Relaxed structures from a DFT study of AlH(CH3)2 adsorbed on Al/Ni-terminated NiAl(110) precovered with 7.5 Cl per nm²

They can include metastable forms and reference structures, such as a clean host or a free molecule. Learned potentials proposed many of the starting structures, and made any amorphous part.

A slab (Al33C2Cl7H7Ni32), relaxed in rev-vdW-DF2 with the first 32 atoms held:
81
Lattice="9.9787 0 0 -3.3262 9.408 0 0 0 25" pbc="T T F"
Ni 0 0 6
Al 2.495 0 6
Ni 4.989 0 6
Al 7.484 0 6
Al -0.832 2.352 6
Ni 1.663 2.352 6
Al 4.158 2.352 6
Ni 6.652 2.352 6
Ni -1.663 4.704 6
Al 0.832 4.704 6
Ni 3.326 4.704 6
Al 5.821 4.704 6
Al -2.495 7.056 6
Ni 0 7.056 6
Al 2.495 7.056 6
Ni 4.989 7.056 6
Al 0.832 1.176 8.037
Ni 3.326 1.176 8.037
Al 5.821 1.176 8.037
Ni 8.316 1.176 8.037
Ni 0 3.528 8.037
Al 2.495 3.528 8.037
Ni 4.989 3.528 8.037
Al 7.484 3.528 8.037
Al -0.832 5.88 8.037
Ni 1.663 5.88 8.037
Al 4.158 5.88 8.037
Ni 6.653 5.88 8.037
Ni -1.663 8.232 8.037
Al 0.832 8.232 8.037
Ni 3.326 8.232 8.037
Al 5.821 8.232 8.037
Al 2.483 0.01 10.05
Al 7.486 0.022 9.982
Al 4.143 2.357 10.047
Al 5.813 4.693 9.986
Al 2.478 7.045 9.983
Al -2.478 7.07 9.991
Ni 0.012 0.019 10.132
Ni 4.965 0.021 10.079
Al -0.812 2.345 10.053
Ni 6.678 2.378 10.144
Al 0.843 4.68 10.052
Ni 3.315 4.688 10.127
Ni 8.322 4.677 10.123
Ni -0.008 7.034 10.107
Ni 4.992 7.061 10.082
Ni 1.675 2.335 10.224
Ni 6.701 5.85 11.799
Ni 3.29 8.26 11.789
Ni 8.31 1.123 11.944
Ni 4.964 3.594 11.933
Ni 0.076 3.462 11.996
Ni 1.713 5.894 11.95
Ni -1.702 8.239 11.964
Ni 3.309 1.171 12.087
Al 5.757 1.203 12.085
Al -0.787 5.823 12.132
Al 4.18 5.916 12.111
Al 5.804 8.201 12.105
Al 0.793 8.265 12.075
Al 7.538 3.527 12.245
Al 0.826 1.125 12.349
Al 2.519 3.565 12.31
H 4.1 0.982 13.381
Cl 7.044 0.773 13.944
Cl -1.605 7.009 13.945
Cl 1.616 7.174 13.932
Cl 5.986 3.828 13.97
Cl -0.761 3.84 14.072
Cl 5.016 7.048 14.05
H -0.34 1.08 14.272
Al 2.611 1.316 14.515
Cl 2.633 3.61 14.709
C 0.633 0.891 14.755
H -2.698 9.25 15.088
H 0.572 1.554 15.641
C 3.576 0.551 16.032
H 0.241 8.858 16.003
H 4.627 0.878 16.052
H 3.105 0.868 16.976

A slab (Al33C2Cl7H7Ni32), relaxed in rev-vdW-DF2 with the first 32 atoms held:
81
Lattice="9.9787 0 0 -3.3262 9.408 0 0 0 25" pbc="T T F"
Ni 0 0 6
Al 2.495 0 6
Ni 4.989 0 6
Al 7.484 0 6
Al -0.832 2.352 6
Ni 1.663 2.352 6
Al 4.158 2.352 6
Ni 6.652 2.352 6
Ni -1.663 4.704 6
Al 0.832 4.704 6
Ni 3.326 4.704 6
Al 5.821 4.704 6
Al -2.495 7.056 6
Ni 0 7.056 6
Al 2.495 7.056 6
Ni 4.989 7.056 6
Al 0.832 1.176 8.037
Ni 3.326 1.176 8.037
Al 5.821 1.176 8.037
Ni 8.316 1.176 8.037
Ni 0 3.528 8.037
Al 2.495 3.528 8.037
Ni 4.989 3.528 8.037
Al 7.484 3.528 8.037
Al -0.832 5.88 8.037
Ni 1.663 5.88 8.037
Al 4.158 5.88 8.037
Ni 6.653 5.88 8.037
Ni -1.663 8.232 8.037
Al 0.832 8.232 8.037
Ni 3.326 8.232 8.037
Al 5.821 8.232 8.037
Al 7.482 0.005 9.996
Al 4.147 2.327 10.03
Al -0.83 2.357 10.005
Al 0.827 4.694 10.018
Al 5.82 4.715 10.019
Al 2.495 7.048 10.006
Al -2.478 7.085 10.043
Ni 1.675 2.346 10.097
Ni 6.653 2.348 10.105
Ni 3.331 4.688 10.13
Ni 8.304 4.723 10.115
Ni 0.014 7.058 10.11
Ni 4.982 7.076 10.116
Ni -3.316 9.401 10.114
Al -0.837 9.402 10.06
Ni 1.637 9.407 10.114
Ni 8.264 1.213 11.885
Ni 0.019 3.477 11.927
Ni 4.942 3.54 11.89
Ni 1.617 5.902 11.908
Ni 6.699 5.893 11.914
Ni 3.365 8.214 11.878
Al 0.812 1.186 12.125
Ni 3.28 1.173 12.066
Al 5.801 1.185 12.144
Al -0.831 5.882 12.142
Ni -1.621 8.241 12.068
Al 2.488 3.504 12.17
Al 7.477 3.534 12.159
Al 4.153 5.882 12.178
Al 0.852 8.23 12.158
Al 5.821 8.237 12.174
H 3.629 1.221 13.59
Cl 9.074 0.48 13.953
Cl 5.981 2.865 13.983
Cl -0.875 4.4 13.993
Cl 2.46 5.049 13.983
Cl 5.652 6.363 13.993
Cl 2.423 8.57 13.961
Cl -1.349 8.127 14.473
H 0.84 2.507 14.91
Al 2.839 0.756 15.139
C 1.474 2.053 15.68
H 1.997 2.875 16.199
H 5.142 1.023 16.319
H 0.804 1.579 16.417
C 4.237 0.417 16.478
H 1.218 8.772 16.544
H 3.814 0.709 17.455

A slab (Al33C2Cl7H7Ni32), relaxed in rev-vdW-DF2 with the first 32 atoms held:
81
Lattice="9.9787 0 0 -3.3262 9.408 0 0 0 25" pbc="T T F"
Ni 0 0 6
Al 2.495 0 6
Ni 4.989 0 6
Al 7.484 0 6
Al -0.832 2.352 6
Ni 1.663 2.352 6
Al 4.158 2.352 6
Ni 6.652 2.352 6
Ni -1.663 4.704 6
Al 0.832 4.704 6
Ni 3.326 4.704 6
Al 5.821 4.704 6
Al -2.495 7.056 6
Ni 0 7.056 6
Al 2.495 7.056 6
Ni 4.989 7.056 6
Al 0.832 1.176 8.037
Ni 3.326 1.176 8.037
Al 5.821 1.176 8.037
Ni 8.316 1.176 8.037
Ni 0 3.528 8.037
Al 2.495 3.528 8.037
Ni 4.989 3.528 8.037
Al 7.484 3.528 8.037
Al -0.832 5.88 8.037
Ni 1.663 5.88 8.037
Al 4.158 5.88 8.037
Ni 6.653 5.88 8.037
Ni -1.663 8.232 8.037
Al 0.832 8.232 8.037
Ni 3.326 8.232 8.037
Al 5.821 8.232 8.037
Al 2.507 0.013 10.018
Al 7.478 0.019 10.024
Al 4.155 2.347 10.036
Al 0.813 4.668 10.026
Al 5.829 4.71 10.013
Al 2.502 7.04 9.98
Al -2.489 7.078 10.006
Ni 0.011 0.031 10.116
Ni 4.994 0.004 10.092
Al -0.829 2.358 10.051
Ni 6.663 2.369 10.148
Ni 3.32 4.663 10.11
Ni 8.295 4.71 10.143
Ni -0.003 7.027 10.091
Ni 4.991 7.088 10.105
Ni 1.671 2.331 10.174
Ni 4.964 3.569 11.938
Ni 1.641 5.862 11.859
Ni 6.7 5.924 11.9
Ni 3.27 8.209 11.891
Ni -1.663 8.291 11.903
Ni 3.317 1.182 12.043
Ni 8.33 1.176 11.973
Ni 0.037 3.476 11.991
Al 5.766 1.18 12.116
Al 4.191 5.857 12.056
Al 0.803 8.228 12.056
Al 5.829 8.266 12.116
Al 7.497 3.559 12.22
Al -0.811 5.869 12.184
Al 0.829 1.169 12.295
Al 2.497 3.525 12.258
H 4.035 0.936 13.381
Cl 2.871 6.674 13.791
Cl 7.1 0.626 13.945
Cl 5.989 3.605 14.014
Cl -0.728 4.29 14.045
Cl 6.153 6.999 14.006
Cl -0.461 7.635 14.001
H -0.201 1.309 14.351
Al 2.657 1.327 14.585
Cl 2.611 3.618 14.635
C 0.701 0.941 14.869
H -2.776 9.283 15.092
H 0.668 1.506 15.822
H 4.806 1.234 15.991
C 3.785 0.837 16.113
H 0.534 9.16 16.279
H 3.359 1.291 17.024

A slab (Al33C2Cl7H7Ni32), relaxed in rev-vdW-DF2 with the first 32 atoms held:
81
Lattice="9.9787 0 0 -3.3262 9.408 0 0 0 25" pbc="T T F"
Ni 0 0 6
Al 2.495 0 6
Ni 4.989 0 6
Al 7.484 0 6
Al -0.832 2.352 6
Ni 1.663 2.352 6
Al 4.158 2.352 6
Ni 6.652 2.352 6
Ni -1.663 4.704 6
Al 0.832 4.704 6
Ni 3.326 4.704 6
Al 5.821 4.704 6
Al -2.495 7.056 6
Ni 0 7.056 6
Al 2.495 7.056 6
Ni 4.989 7.056 6
Al 0.832 1.176 8.037
Ni 3.326 1.176 8.037
Al 5.821 1.176 8.037
Ni 8.316 1.176 8.037
Ni 0 3.528 8.037
Al 2.495 3.528 8.037
Ni 4.989 3.528 8.037
Al 7.484 3.528 8.037
Al -0.832 5.88 8.037
Ni 1.663 5.88 8.037
Al 4.158 5.88 8.037
Ni 6.653 5.88 8.037
Ni -1.663 8.232 8.037
Al 0.832 8.232 8.037
Ni 3.326 8.232 8.037
Al 5.821 8.232 8.037
Al 2.495 0.005 10.017
Al 4.169 2.338 10.025
Al -0.805 2.36 10.03
Al 0.834 4.692 10.034
Al 5.834 4.706 10.012
Al 2.493 7.042 10
Al 7.485 7.049 10.012
Al 4.16 9.395 10.025
Ni 1.711 2.381 10.115
Ni 6.679 2.351 10.105
Ni -1.662 4.708 10.124
Ni -0.001 7.046 10.113
Ni 1.658 9.392 10.074
Ni 6.654 9.383 10.084
Ni 3.35 4.701 10.161
Ni 4.951 7.05 10.182
Ni 8.329 1.193 11.903
Ni 4.968 3.549 11.9
Ni 1.652 5.866 11.904
Ni 6.724 5.857 11.919
Ni 3.228 8.238 11.935
Ni -1.719 8.255 11.936
Ni 3.293 1.185 12.007
Ni 0.086 3.484 11.994
Al 0.852 1.181 12.085
Al 5.797 1.179 12.084
Al 0.777 8.26 12.095
Al 7.528 3.506 12.172
Al -0.807 5.859 12.182
Al 4.215 5.858 12.246
Al 5.853 8.227 12.162
Al 2.522 3.528 12.314
H 3.803 0.883 13.429
Cl 2.65 6.826 13.843
Cl 6.045 2.723 13.938
Cl 4.97 9.398 13.949
Cl -0.845 4.202 14.028
Cl 5.841 6.097 14.045
Cl -0.626 7.627 13.996
Cl 2.772 3.646 14.689
Al 2.905 1.347 14.937
H 0.281 1.559 14.992
C 1.066 0.982 15.499
H -2.548 9.331 15.508
H 5.211 0.279 15.593
C 4.388 0.796 16.11
H 1.066 1.332 16.55
H 4.822 1.661 16.636
H 3.988 0.104 16.87

A slab (Al33C2Cl7H7Ni32), relaxed in rev-vdW-DF2 with the first 32 atoms held:
81
Lattice="9.9787 0 0 -3.3262 9.408 0 0 0 25" pbc="T T F"
Ni 0 0 6
Al 2.495 0 6
Ni 4.989 0 6
Al 7.484 0 6
Al -0.832 2.352 6
Ni 1.663 2.352 6
Al 4.158 2.352 6
Ni 6.652 2.352 6
Ni -1.663 4.704 6
Al 0.832 4.704 6
Ni 3.326 4.704 6
Al 5.821 4.704 6
Al -2.495 7.056 6
Ni 0 7.056 6
Al 2.495 7.056 6
Ni 4.989 7.056 6
Al 0.832 1.176 8.037
Ni 3.326 1.176 8.037
Al 5.821 1.176 8.037
Ni 8.316 1.176 8.037
Ni 0 3.528 8.037
Al 2.495 3.528 8.037
Ni 4.989 3.528 8.037
Al 7.484 3.528 8.037
Al -0.832 5.88 8.037
Ni 1.663 5.88 8.037
Al 4.158 5.88 8.037
Ni 6.653 5.88 8.037
Ni -1.663 8.232 8.037
Al 0.832 8.232 8.037
Ni 3.326 8.232 8.037
Al 5.821 8.232 8.037
Al 2.485 0.009 10.008
Al 4.157 2.349 10.021
Al -0.831 2.369 10.026
Al 0.824 4.712 10.001
Ni 3.351 4.689 10.048
Al 5.824 4.705 10.018
Al 2.488 7.062 10.002
Al 7.477 7.064 10.011
Al 4.139 9.399 10.023
Ni 4.968 0.008 10.136
Ni 6.66 2.344 10.15
Ni 1.659 2.381 10.126
Ni 8.3 4.721 10.138
Ni 0.002 7.059 10.109
Ni 4.964 7.054 10.126
Ni 6.641 9.405 10.114
Ni 3.327 1.153 11.909
Ni 8.254 1.207 11.892
Ni 0.069 3.566 11.926
Ni 4.913 3.581 11.921
Ni 1.66 5.884 11.902
Ni 6.687 5.874 11.9
Ni 3.312 8.164 11.927
Ni -1.704 8.277 11.907
Al 0.807 1.191 12.15
Al 5.805 1.177 12.225
Al 7.481 3.538 12.224
Al 2.487 3.569 12.185
Al -0.827 5.891 12.199
Al 4.116 5.877 12.183
Al 0.825 8.226 12.202
Al 5.8 8.235 12.18
Cl 9.241 0.572 13.964
Cl 5.828 2.958 13.982
Cl -0.948 4.094 14.007
Cl 5.689 6.451 13.988
Cl -0.771 7.6 14
Cl 2.478 8.94 14.023
Cl 2.539 1.994 14.082
H 1.733 5.293 14.585
H 3.276 5.594 15.434
C 2.24 5.244 15.569
H 1.728 5.983 16.21
Al 2.149 3.437 16.373
H 0.7 2.783 16.579
H 4.664 3.039 16.875
H 3.714 1.593 17.296
C 3.71 2.694 17.305
H 3.705 3.002 18.364

A slab (Al32Cl7Ni32), relaxed in rev-vdW-DF2 with the first 32 atoms held:
71
Lattice="9.9787 0 0 -3.3262 9.408 0 0 0 25" pbc="T T F"
Ni 0 0 6
Al 2.495 0 6
Ni 4.989 0 6
Al 7.484 0 6
Al -0.832 2.352 6
Ni 1.663 2.352 6
Al 4.158 2.352 6
Ni 6.652 2.352 6
Ni -1.663 4.704 6
Al 0.832 4.704 6
Ni 3.326 4.704 6
Al 5.821 4.704 6
Al -2.495 7.056 6
Ni 0 7.056 6
Al 2.495 7.056 6
Ni 4.989 7.056 6
Al 0.832 1.176 8.037
Ni 3.326 1.176 8.037
Al 5.821 1.176 8.037
Ni 8.316 1.176 8.037
Ni 0 3.528 8.037
Al 2.495 3.528 8.037
Ni 4.989 3.528 8.037
Al 7.484 3.528 8.037
Al -0.832 5.88 8.037
Ni 1.663 5.88 8.037
Al 4.158 5.88 8.037
Ni 6.653 5.88 8.037
Ni -1.663 8.232 8.037
Al 0.832 8.232 8.037
Ni 3.326 8.232 8.037
Al 5.821 8.232 8.037
Al 2.469 0.021 10.039
Al 7.471 0.029 9.999
Al 4.133 2.369 10.038
Al 5.8 4.692 9.999
Al -2.482 7.07 9.996
Al 2.469 7.055 9.998
Ni 4.969 0.026 10.087
Ni 1.64 2.368 10.137
Al 9.137 2.355 10.052
Al 0.823 4.71 10.05
Ni 3.319 4.717 10.09
Ni 8.29 4.684 10.133
Ni -0.004 7.062 10.121
Ni 4.984 7.067 10.098
Ni 6.631 9.405 10.084
Ni 6.667 2.379 10.182
Ni 6.675 5.857 11.817
Ni 3.3 8.242 11.816
Ni 8.319 1.13 11.974
Ni 3.329 1.17 11.983
Ni 0.015 3.522 11.979
Ni 4.924 3.582 11.961
Ni 1.7 5.886 11.99
Ni -1.723 8.262 11.966
Al 5.747 1.197 12.13
Al -0.818 5.862 12.131
Al 4.163 5.897 12.127
Al 5.809 8.225 12.13
Al 0.788 8.297 12.115
Al 0.809 1.167 12.154
Al 2.465 3.562 12.176
Al 7.467 3.563 12.328
Cl 7.087 0.683 13.935
Cl 1.712 7.223 13.934
Cl 2.356 1.917 14.029
Cl 5.16 6.94 14.036
Cl -1.491 7.086 13.97
Cl 5.787 3.639 14.062
Cl -0.89 3.665 14.093
